Relaxed structures from a DFT study of interstitial C at the 1/2⟨110⟩ edge dislocation in Rh (Fm-3m)

They can include metastable forms and reference structures, such as a clean host or a free molecule. Learned potentials proposed many of the starting structures, and made any amorphous part.

The defect in the dipole's cell (CRh744), relaxed in PBEsol with the first 498 atoms held:
745
Lattice="41.6992 0 0 0.0692 26.1953 2.3156 0 0 9.2623" pbc="T T T"
Rh 16.78 1.034 0.742
Rh 14 1.176 0.719
Rh 0.006 1.285 0.7
Rh 11.214 1.309 0.691
Rh 2.791 1.379 0.671
Rh 5.601 1.407 0.656
Rh 8.422 1.389 0.664
Rh 22.491 7.32 0.716
Rh 25.157 7.276 0.715
Rh 27.825 7.275 0.715
Rh 30.493 7.317 0.715
Rh 19.832 7.403 0.717
Rh 33.156 7.396 0.716
Rh 17.188 7.516 0.725
Rh 35.806 7.503 0.72
Rh 38.43 7.634 0.739
Rh 22.314 0.795 0.788
Rh 19.55 0.901 0.766
Rh 14.578 7.658 0.751
Rh 12.017 7.824 0.811
Rh 41.007 7.792 0.788
Rh 1.848 7.905 0.868
Rh 4.384 7.889 0.949
Rh 9.481 7.899 0.9
Rh 6.939 7.875 0.963
Rh 7.033 3.547 1.344
Rh 12.718 3.399 1.441
Rh 1.308 3.503 1.411
Rh 9.903 3.521 1.391
Rh 4.162 3.551 1.354
Rh 23.738 2.932 1.529
Rh 26.478 2.904 1.532
Rh 20.998 3.008 1.517
Rh 18.252 3.119 1.499
Rh 37.447 3.234 1.481
Rh 15.493 3.253 1.474
Rh 40.213 3.371 1.452
Rh 21.224 9.548 1.485
Rh 23.859 9.484 1.477
Rh 26.498 9.463 1.474
Rh 29.138 9.481 1.477
Rh 18.597 9.649 1.496
Rh 15.987 9.783 1.515
Rh 37.022 9.764 1.509
Rh 13.395 9.936 1.548
Rh 39.62 9.91 1.537
Rh 21.361 16.123 1.467
Rh 18.775 16.253 1.508
Rh 16.181 16.405 1.539
Rh 0.509 10.043 1.577
Rh 3.093 10.103 1.615
Rh 5.663 10.103 1.632
Rh 8.229 10.099 1.623
Rh 10.809 10.058 1.59
Rh 13.569 16.535 1.557
Rh 10.941 16.633 1.568
Rh 3.026 16.684 1.574
Rh 5.665 16.708 1.577
Rh 8.304 16.691 1.575
Rh 5.607 5.671 1.94
Rh 2.731 5.662 2.002
Rh 8.459 5.662 1.965
Rh 11.401 5.601 2.108
Rh 16.992 5.339 2.244
Rh 35.967 5.327 2.25
Rh 14.24 5.472 2.208
Rh 38.702 5.452 2.223
Rh 41.498 5.583 2.156
Rh 22.575 11.704 2.241
Rh 25.194 11.664 2.229
Rh 20.159 18.365 2.249
Rh 7.062 25.436 2.25
Rh 22.426 5.138 2.272
Rh 25.132 5.09 2.277
Rh 27.836 5.09 2.277
Rh 30.541 5.136 2.273
Rh 19.714 5.225 2.262
Rh 33.25 5.219 2.264
Rh 19.958 11.789 2.258
Rh 17.351 11.916 2.278
Rh 14.754 12.065 2.305
Rh 12.157 12.201 2.336
Rh 40.862 12.181 2.328
Rh 17.592 18.531 2.305
Rh 14.976 18.669 2.328
Rh 1.667 18.846 2.336
Rh 12.33 18.779 2.334
Rh 4.334 18.893 2.336
Rh 7.002 18.897 2.336
Rh 9.669 18.858 2.336
Rh 18.145 25.012 2.33
Rh 15.367 25.154 2.306
Rh 12.598 25.284 2.283
Rh 1.52 25.368 2.266
Rh 4.286 25.429 2.251
Rh 9.834 25.385 2.261
Rh 1.765 12.274 2.36
Rh 4.365 12.309 2.383
Rh 6.959 12.308 2.386
Rh 9.555 12.281 2.368
Rh 20.931 24.876 2.357
Rh 15.391 1.105 3.046
Rh 12.607 1.247 3.021
Rh 40.314 1.221 3.028
Rh 1.398 1.339 3
Rh 4.191 1.401 2.976
Rh 7.014 1.404 2.972
Rh 9.82 1.358 2.991
Rh 23.824 7.293 3.031
Rh 26.491 7.27 3.03
Rh 29.16 7.291 3.031
Rh 21.16 7.357 3.032
Rh 31.826 7.352 3.031
Rh 34.484 7.447 3.033
Rh 18.507 7.456 3.035
Rh 15.878 7.583 3.05
Rh 37.122 7.566 3.042
Rh 21.312 13.932 3.018
Rh 20.932 0.843 3.093
Rh 23.698 0.76 3.112
Rh 18.166 0.966 3.069
Rh 13.291 7.742 3.093
Rh 39.725 7.71 3.074
Rh 0.58 7.864 3.14
Rh 18.713 14.05 3.051
Rh 16.117 14.2 3.079
Rh 13.514 14.338 3.102
Rh 0.423 14.427 3.116
Rh 10.9 14.44 3.12
Rh 3.044 14.491 3.131
Rh 5.663 14.512 3.139
Rh 8.281 14.496 3.134
Rh 16.527 20.783 3.133
Rh 13.798 20.905 3.111
Rh 11.084 21.003 3.098
Rh 2.967 21.057 3.092
Rh 5.671 21.086 3.089
Rh 8.376 21.067 3.091
Rh 3.115 7.908 3.229
Rh 10.748 7.88 3.169
Rh 19.302 20.645 3.183
Rh 5.66 7.875 3.282
Rh 8.213 7.888 3.255
Rh 2.727 3.541 3.696
Rh 5.598 3.55 3.658
Rh 8.47 3.543 3.677
Rh 11.318 3.47 3.736
Rh 25.108 2.911 3.847
Rh 22.369 2.965 3.84
Rh 19.627 3.06 3.824
Rh 16.875 3.184 3.803
Rh 14.108 3.325 3.774
Rh 38.828 3.302 3.783
Rh 41.604 3.441 3.75
Rh 22.541 9.511 3.796
Rh 25.179 9.468 3.791
Rh 27.818 9.467 3.79
Rh 19.909 9.594 3.805
Rh 17.29 9.713 3.82
Rh 38.323 9.835 3.837
Rh 14.689 9.859 3.846
Rh 20.069 16.18 3.804
Rh 17.48 16.331 3.841
Rh 1.567 23.199 3.843
Rh 9.782 23.215 3.841
Rh 4.304 23.256 3.836
Rh 7.043 23.263 3.835
Rh 12.102 10.006 3.884
Rh 40.914 9.983 3.872
Rh 1.802 10.084 3.913
Rh 4.38 10.106 3.942
Rh 6.945 10.101 3.946
Rh 9.517 10.087 3.924
Rh 14.877 16.474 3.865
Rh 12.256 16.589 3.879
Rh 1.706 16.656 3.886
Rh 4.346 16.701 3.892
Rh 6.985 16.704 3.892
Rh 9.623 16.667 3.887
Rh 20.824 22.717 3.941
Rh 18.038 22.864 3.904
Rh 15.274 23.003 3.876
Rh 12.524 23.124 3.856
Rh 9.921 5.642 4.338
Rh 4.181 5.672 4.271
Rh 7.027 5.668 4.258
Rh 1.252 5.631 4.398
Rh 15.623 5.404 4.545
Rh 12.839 5.542 4.488
Rh 40.089 5.519 4.515
Rh 21.428 18.301 4.524
Rh 23.779 5.109 4.591
Rh 26.484 5.084 4.593
Rh 29.188 5.107 4.591
Rh 21.071 5.178 4.583
Rh 31.895 5.173 4.585
Rh 18.355 5.279 4.57
Rh 34.607 5.27 4.573
Rh 37.33 5.388 4.554
Rh 21.266 11.741 4.565
Rh 23.885 11.679 4.55
Rh 18.653 11.848 4.583
Rh 16.052 11.989 4.606
Rh 13.456 12.138 4.636
Rh 18.882 18.449 4.597
Rh 16.289 18.604 4.635
Rh 13.655 18.728 4.648
Rh 16.755 25.083 4.633
Rh 13.981 25.221 4.61
Rh 0.14 25.319 4.592
Rh 11.216 25.34 4.587
Rh 2.901 25.405 4.573
Rh 5.673 25.44 4.565
Rh 8.449 25.417 4.569
Rh 0.464 12.235 4.659
Rh 10.856 12.248 4.668
Rh 3.066 12.298 4.689
Rh 5.662 12.311 4.703
Rh 8.256 12.3 4.695
Rh 11.001 18.823 4.651
Rh 3 18.874 4.652
Rh 5.669 18.9 4.652
Rh 8.336 18.883 4.652
Rh 22.324 24.823 4.688
Rh 19.538 24.941 4.658
Rh 0.006 1.285 5.331
Rh 11.214 1.309 5.322
Rh 2.791 1.379 5.302
Rh 5.601 1.407 5.287
Rh 8.422 1.389 5.295
Rh 22.491 7.32 5.347
Rh 25.157 7.276 5.346
Rh 27.825 7.275 5.346
Rh 30.493 7.317 5.347
Rh 19.832 7.403 5.348
Rh 33.156 7.396 5.347
Rh 22.613 13.896 5.318
Rh 20.012 13.984 5.35
Rh 22.314 0.795 5.419
Rh 19.55 0.901 5.397
Rh 16.78 1.034 5.373
Rh 14 1.176 5.35
Rh 17.188 7.516 5.356
Rh 35.806 7.503 5.351
Rh 38.43 7.634 5.37
Rh 14.578 7.658 5.382
Rh 12.017 7.824 5.443
Rh 41.007 7.792 5.419
Rh 17.415 14.124 5.381
Rh 14.817 14.272 5.407
Rh 12.208 14.394 5.427
Rh 1.733 14.465 5.44
Rh 9.59 14.474 5.443
Rh 15.16 20.847 5.436
Rh 1.614 21.026 5.41
Rh 9.729 21.04 5.409
Rh 12.44 20.958 5.419
Rh 4.32 21.077 5.406
Rh 7.023 21.083 5.405
Rh 1.848 7.905 5.5
Rh 9.481 7.899 5.531
Rh 4.354 14.506 5.452
Rh 6.972 14.509 5.454
Rh 17.906 20.715 5.468
Rh 4.384 7.889 5.58
Rh 6.939 7.875 5.594
Rh 20.728 20.582 5.555
Rh 1.308 3.503 6.042
Rh 7.033 3.547 5.975
Rh 9.903 3.521 6.022
Rh 4.162 3.551 5.985
Rh 20.998 3.008 6.148
Rh 18.252 3.119 6.13
Rh 37.447 3.234 6.112
Rh 15.493 3.252 6.105
Rh 12.718 3.399 6.072
Rh 40.213 3.371 6.083
Rh 21.224 9.548 6.116
Rh 23.859 9.484 6.108
Rh 26.498 9.463 6.105
Rh 29.138 9.481 6.108
Rh 18.597 9.649 6.127
Rh 15.987 9.783 6.147
Rh 37.022 9.764 6.14
Rh 21.361 16.123 6.098
Rh 18.775 16.253 6.139
Rh 5.673 23.266 6.15
Rh 23.738 2.932 6.16
Rh 26.478 2.904 6.163
Rh 13.395 9.936 6.179
Rh 39.62 9.91 6.169
Rh 0.509 10.043 6.208
Rh 3.093 10.103 6.246
Rh 10.809 10.058 6.221
Rh 16.181 16.405 6.17
Rh 13.569 16.535 6.188
Rh 10.941 16.633 6.199
Rh 3.026 16.684 6.205
Rh 5.665 16.708 6.208
Rh 8.304 16.691 6.206
Rh 19.427 22.79 6.237
Rh 16.654 22.935 6.205
Rh 13.897 23.066 6.181
Rh 2.935 23.233 6.154
Rh 8.413 23.245 6.153
Rh 11.152 23.174 6.163
Rh 5.663 10.103 6.263
Rh 8.229 10.099 6.254
Rh 2.731 5.662 6.633
Rh 5.607 5.671 6.571
Rh 8.459 5.662 6.597
Rh 11.401 5.601 6.739
Rh 14.24 5.472 6.839
Rh 41.498 5.583 6.787
Rh 22.426 5.138 6.903
Rh 25.132 5.09 6.908
Rh 27.836 5.09 6.908
Rh 30.541 5.136 6.904
Rh 19.714 5.225 6.893
Rh 33.25 5.219 6.895
Rh 16.992 5.339 6.875
Rh 35.967 5.327 6.881
Rh 38.702 5.452 6.854
Rh 22.575 11.704 6.872
Rh 25.194 11.664 6.86
Rh 19.958 11.789 6.889
Rh 17.351 11.916 6.909
Rh 14.754 12.065 6.936
Rh 20.159 18.365 6.88
Rh 17.592 18.531 6.936
Rh 15.367 25.154 6.937
Rh 12.598 25.284 6.914
Rh 1.52 25.368 6.897
Rh 4.286 25.429 6.883
Rh 7.062 25.436 6.881
Rh 9.834 25.385 6.892
Rh 12.157 12.201 6.967
Rh 40.862 12.181 6.959
Rh 1.765 12.274 6.991
Rh 4.365 12.309 7.014
Rh 6.959 12.308 7.017
Rh 9.555 12.281 6.999
Rh 14.976 18.669 6.959
Rh 1.667 18.846 6.967
Rh 12.33 18.779 6.965
Rh 4.334 18.893 6.967
Rh 7.002 18.897 6.967
Rh 9.669 18.858 6.967
Rh 20.931 24.876 6.988
Rh 18.145 25.012 6.961
Rh 1.398 1.339 7.631
Rh 4.191 1.401 7.607
Rh 7.014 1.404 7.603
Rh 9.82 1.358 7.622
Rh 21.312 13.932 7.649
Rh 20.932 0.843 7.724
Rh 23.698 0.76 7.743
Rh 18.166 0.966 7.7
Rh 15.391 1.105 7.677
Rh 12.607 1.247 7.652
Rh 40.314 1.221 7.659
Rh 23.824 7.293 7.662
Rh 26.491 7.27 7.661
Rh 29.16 7.291 7.662
Rh 21.16 7.357 7.663
Rh 31.826 7.352 7.662
Rh 34.484 7.447 7.663
Rh 18.507 7.456 7.666
Rh 15.878 7.583 7.681
Rh 37.122 7.566 7.673
Rh 13.291 7.742 7.723
Rh 39.725 7.71 7.705
Rh 18.713 14.05 7.682
Rh 16.117 14.2 7.711
Rh 13.514 14.338 7.733
Rh 0.423 14.427 7.747
Rh 13.798 20.905 7.742
Rh 11.084 21.003 7.729
Rh 2.967 21.057 7.723
Rh 5.671 21.086 7.721
Rh 8.376 21.067 7.722
Rh 0.58 7.864 7.771
Rh 10.748 7.88 7.8
Rh 10.9 14.44 7.751
Rh 3.044 14.491 7.762
Rh 5.663 14.512 7.77
Rh 8.281 14.496 7.765
Rh 19.302 20.645 7.814
Rh 16.527 20.783 7.764
Rh 3.115 7.909 7.86
Rh 5.66 7.875 7.913
Rh 8.213 7.888 7.885
Rh 2.727 3.541 8.327
Rh 5.598 3.55 8.288
Rh 8.47 3.543 8.308
Rh 16.874 3.183 8.434
Rh 14.108 3.325 8.405
Rh 38.828 3.302 8.414
Rh 41.604 3.441 8.381
Rh 11.318 3.469 8.366
Rh 22.541 9.511 8.427
Rh 25.179 9.468 8.421
Rh 27.818 9.467 8.421
Rh 19.909 9.594 8.436
Rh 20.069 16.18 8.434
Rh 25.108 2.911 8.478
Rh 22.369 2.965 8.471
Rh 19.627 3.06 8.455
Rh 17.29 9.713 8.451
Rh 38.323 9.835 8.468
Rh 14.689 9.859 8.477
Rh 12.102 10.006 8.515
Rh 40.914 9.983 8.503
Rh 1.802 10.084 8.544
Rh 17.48 16.331 8.471
Rh 14.877 16.474 8.496
Rh 12.256 16.589 8.51
Rh 1.706 16.656 8.517
Rh 4.346 16.701 8.523
Rh 6.985 16.704 8.523
Rh 9.623 16.667 8.518
Rh 18.038 22.864 8.535
Rh 15.274 23.003 8.507
Rh 12.524 23.124 8.487
Rh 1.567 23.199 8.474
Rh 9.782 23.215 8.472
Rh 4.304 23.256 8.467
Rh 7.043 23.263 8.466
Rh 4.38 10.106 8.573
Rh 6.945 10.101 8.577
Rh 9.517 10.087 8.555
Rh 20.824 22.717 8.572
Rh 4.181 5.672 8.902
Rh 7.027 5.668 8.889
Rh 1.251 5.631 9.029
Rh 9.921 5.642 8.969
Rh 12.839 5.542 9.119
Rh 40.089 5.519 9.145
Rh 23.779 5.109 9.221
Rh 26.484 5.084 9.224
Rh 29.188 5.107 9.222
Rh 21.071 5.178 9.214
Rh 31.895 5.173 9.216
Rh 18.355 5.279 9.201
Rh 34.607 5.27 9.204
Rh 15.623 5.404 9.176
Rh 37.33 5.388 9.185
Rh 21.266 11.741 9.196
Rh 23.885 11.679 9.181
Rh 18.653 11.848 9.214
Rh 16.052 11.989 9.237
Rh 21.428 18.301 9.155
Rh 18.882 18.449 9.228
Rh 13.981 25.221 9.241
Rh 0.14 25.319 9.223
Rh 11.216 25.34 9.218
Rh 2.901 25.405 9.204
Rh 5.673 25.44 9.196
Rh 8.449 25.417 9.2
Rh 13.456 12.138 9.266
Rh 0.464 12.235 9.29
Rh 10.856 12.248 9.299
Rh 3.066 12.298 9.32
Rh 5.662 12.311 9.334
Rh 8.256 12.3 9.326
Rh 16.289 18.604 9.266
Rh 13.655 18.728 9.279
Rh 11.001 18.823 9.282
Rh 3 18.874 9.282
Rh 5.669 18.9 9.283
Rh 8.336 18.883 9.282
Rh 22.324 24.823 9.319
Rh 19.538 24.941 9.289
Rh 16.755 25.083 9.264
Rh 22.613 13.896 9.949
Rh 20.012 13.984 9.981
Rh 17.415 14.124 10.012
Rh 14.817 14.272 10.038
Rh 1.614 21.026 10.041
Rh 9.729 21.04 10.04
Rh 12.44 20.958 10.05
Rh 4.32 21.078 10.036
Rh 7.023 21.083 10.036
Rh 12.208 14.394 10.057
Rh 1.733 14.465 10.071
Rh 4.354 14.506 10.083
Rh 6.972 14.509 10.085
Rh 9.59 14.474 10.074
Rh 17.906 20.715 10.099
Rh 15.16 20.847 10.066
Rh 20.728 20.582 10.186
Rh 16.654 22.935 10.836
Rh 13.897 23.066 10.812
Rh 2.935 23.233 10.785
Rh 8.413 23.245 10.784
Rh 11.152 23.174 10.794
Rh 5.673 23.266 10.781
Rh 19.427 22.79 10.867
Rh 36.156 1.023 0.742
Rh 38.927 1.155 0.723
Rh 25.081 0.741 0.801
Rh 27.857 0.741 0.799
Rh 30.627 0.792 0.784
Rh 33.388 0.894 0.762
Rh 23.94 16.071 1.432
Rh 26.505 16.064 1.421
Rh 29.072 16.054 1.437
Rh 29.216 2.931 1.528
Rh 31.953 3.003 1.516
Rh 34.695 3.11 1.5
Rh 31.777 9.538 1.485
Rh 34.408 9.636 1.493
Rh 31.665 16.111 1.477
Rh 34.256 16.23 1.517
Rh 36.85 16.385 1.539
Rh 39.461 16.516 1.557
Rh 0.39 16.618 1.567
Rh 25.228 18.29 2.094
Rh 27.775 18.283 2.102
Rh 27.81 11.658 2.23
Rh 30.432 11.692 2.243
Rh 30.299 18.24 2.151
Rh 22.692 18.271 2.164
Rh 32.857 18.365 2.236
Rh 33.053 11.773 2.259
Rh 35.664 11.897 2.277
Rh 38.264 12.042 2.3
Rh 35.466 18.508 2.296
Rh 38.071 18.651 2.327
Rh 40.711 18.761 2.333
Rh 32.136 24.874 2.348
Rh 34.928 25.009 2.323
Rh 37.699 25.139 2.305
Rh 40.461 25.264 2.286
Rh 23.717 24.79 2.386
Rh 26.53 24.769 2.396
Rh 29.343 24.788 2.384
Rh 23.912 13.872 2.99
Rh 26.505 13.856 2.98
Rh 29.098 13.858 2.993
Rh 31.703 13.913 3.021
Rh 26.469 0.736 3.118
Rh 29.245 0.759 3.109
Rh 32.008 0.839 3.088
Rh 34.771 0.957 3.067
Rh 37.543 1.092 3.05
Rh 34.309 14.028 3.051
Rh 36.906 14.181 3.078
Rh 39.509 14.318 3.098
Rh 33.934 20.716 3.087
Rh 36.588 20.763 3.123
Rh 39.271 20.888 3.105
Rh 0.268 20.987 3.097
Rh 22.199 20.538 3.322
Rh 30.749 20.548 3.303
Rh 25.089 20.502 3.42
Rh 27.908 20.502 3.417
Rh 25.223 16.066 3.739
Rh 27.785 16.055 3.742
Rh 27.847 2.912 3.846
Rh 30.584 2.962 3.838
Rh 33.323 3.054 3.824
Rh 36.07 3.171 3.807
Rh 30.458 9.504 3.796
Rh 33.094 9.582 3.804
Rh 35.718 9.696 3.815
Rh 22.652 16.087 3.763
Rh 30.36 16.055 3.76
Rh 32.958 16.127 3.812
Rh 35.545 16.316 3.841
C 32.481 19.698 3.799
Rh 38.152 16.454 3.866
Rh 40.772 16.572 3.878
Rh 32.231 22.736 3.925
Rh 35.047 22.88 3.911
Rh 37.796 22.993 3.873
Rh 40.534 23.106 3.857
Rh 23.658 22.635 4
Rh 26.513 22.629 4.025
Rh 29.355 22.649 4.011
Rh 23.956 18.274 4.439
Rh 26.5 18.291 4.402
Rh 29.03 18.263 4.441
Rh 26.502 11.656 4.544
Rh 29.121 11.671 4.552
Rh 31.743 11.727 4.566
Rh 34.36 11.831 4.584
Rh 36.964 11.969 4.603
Rh 39.563 12.114 4.629
Rh 31.53 18.208 4.589
Rh 34.158 18.441 4.62
Rh 36.747 18.59 4.636
Rh 39.384 18.708 4.648
Rh 36.321 25.08 4.632
Rh 39.082 25.204 4.612
Rh 0.338 18.807 4.651
Rh 25.119 24.775 4.71
Rh 27.929 24.782 4.711
Rh 30.74 24.821 4.683
Rh 33.531 24.935 4.651
Rh 25.21 13.862 5.298
Rh 27.802 13.856 5.301
Rh 30.401 13.879 5.324
Rh 25.08 0.742 5.433
Rh 27.859 0.74 5.431
Rh 30.627 0.793 5.416
Rh 33.388 0.895 5.391
Rh 36.155 1.022 5.374
Rh 38.928 1.156 5.355
Rh 33.007 13.962 5.356
Rh 35.607 14.109 5.382
Rh 38.206 14.252 5.404
Rh 40.815 14.377 5.423
Rh 37.91 20.831 5.428
Rh 40.612 20.94 5.418
Rh 35.201 20.719 5.473
Rh 32.324 20.601 5.591
Rh 23.665 20.51 5.706
Rh 26.513 20.501 5.743
Rh 29.331 20.502 5.719
Rh 31.953 3.004 6.147
Rh 34.695 3.11 6.131
Rh 31.777 9.539 6.116
Rh 34.408 9.636 6.125
Rh 23.941 16.071 6.063
Rh 26.509 16.064 6.053
Rh 29.079 16.06 6.068
Rh 31.668 16.083 6.125
Rh 34.251 16.242 6.142
Rh 29.216 2.931 6.159
Rh 36.847 16.388 6.171
Rh 39.459 16.517 6.188
Rh 0.389 16.619 6.197
Rh 33.637 22.786 6.227
Rh 36.419 22.932 6.203
Rh 39.163 23.051 6.181
Rh 0.201 23.156 6.165
Rh 25.09 22.628 6.337
Rh 27.942 22.633 6.337
Rh 22.231 22.66 6.284
Rh 30.797 22.66 6.275
Rh 25.231 18.289 6.726
Rh 27.783 18.281 6.735
Rh 22.694 18.271 6.795
Rh 30.322 18.256 6.827
Rh 27.812 11.66 6.862
Rh 30.432 11.693 6.875
Rh 33.053 11.774 6.891
Rh 35.663 11.9 6.908
Rh 38.264 12.042 6.931
Rh 32.872 18.337 6.925
Rh 35.44 18.523 6.94
Rh 37.7 25.142 6.938
Rh 40.461 25.264 6.918
Rh 38.064 18.651 6.959
Rh 40.708 18.762 6.965
Rh 23.717 24.79 7.017
Rh 26.525 24.773 7.031
Rh 29.343 24.79 7.016
Rh 32.133 24.871 6.98
Rh 34.92 25.003 6.955
Rh 23.912 13.873 7.621
Rh 26.506 13.857 7.612
Rh 29.102 13.865 7.625
Rh 26.47 0.734 7.749
Rh 29.244 0.758 7.74
Rh 32.008 0.839 7.719
Rh 34.771 0.957 7.697
Rh 37.54 1.088 7.679
Rh 31.705 13.911 7.66
Rh 34.308 14.037 7.683
Rh 36.906 14.182 7.708
Rh 39.509 14.317 7.729
Rh 39.257 20.888 7.738
Rh 0.264 20.987 7.728
Rh 33.781 20.629 7.801
Rh 36.545 20.771 7.754
Rh 30.834 20.532 7.949
Rh 22.198 20.537 7.952
Rh 25.1 20.502 8.051
Rh 27.93 20.501 8.05
Rh 36.07 3.171 8.438
Rh 30.458 9.504 8.428
Rh 33.094 9.583 8.435
Rh 35.718 9.697 8.446
Rh 22.652 16.087 8.394
Rh 25.225 16.067 8.37
Rh 27.791 16.06 8.373
Rh 30.366 16.072 8.406
Rh 32.956 16.163 8.448
Rh 27.847 2.911 8.477
Rh 30.584 2.962 8.47
Rh 33.323 3.053 8.455
Rh 35.548 16.315 8.475
Rh 38.152 16.455 8.496
Rh 40.773 16.571 8.509
Rh 35.029 22.859 8.524
Rh 37.789 22.991 8.505
Rh 40.532 23.106 8.488
Rh 23.659 22.632 8.63
Rh 29.383 22.631 8.626
Rh 32.236 22.712 8.555
Rh 26.52 22.627 8.659
Rh 26.508 18.292 9.033
Rh 23.961 18.274 9.07
Rh 29.053 18.263 9.081
Rh 26.502 11.656 9.174
Rh 29.121 11.672 9.182
Rh 31.743 11.727 9.199
Rh 34.36 11.832 9.214
Rh 36.964 11.97 9.234
Rh 31.592 18.3 9.17
Rh 34.151 18.441 9.241
Rh 39.08 25.203 9.243
Rh 39.563 12.113 9.26
Rh 36.753 18.588 9.262
Rh 39.385 18.708 9.277
Rh 0.338 18.807 9.281
Rh 25.12 24.773 9.341
Rh 27.94 24.772 9.34
Rh 30.742 24.818 9.314
Rh 33.53 24.938 9.277
Rh 36.312 25.072 9.261
Rh 25.21 13.861 9.929
Rh 27.802 13.856 9.931
Rh 30.404 13.884 9.954
Rh 33.008 13.969 9.985
Rh 35.608 14.103 10.011
Rh 38.208 14.251 10.035
Rh 40.613 20.94 10.048
Rh 40.815 14.376 10.053
Rh 32.327 20.599 10.145
Rh 35.194 20.699 10.057
Rh 37.91 20.831 10.056
Rh 23.664 20.51 10.334
Rh 29.359 20.506 10.322
Rh 26.513 20.5 10.372
Rh 33.631 22.806 10.84
Rh 36.411 22.925 10.83
Rh 39.162 23.05 10.811
Rh 0.201 23.157 10.795
Rh 22.232 22.661 10.915
Rh 30.812 22.662 10.906
Rh 25.088 22.626 10.967
Rh 27.952 22.626 10.964
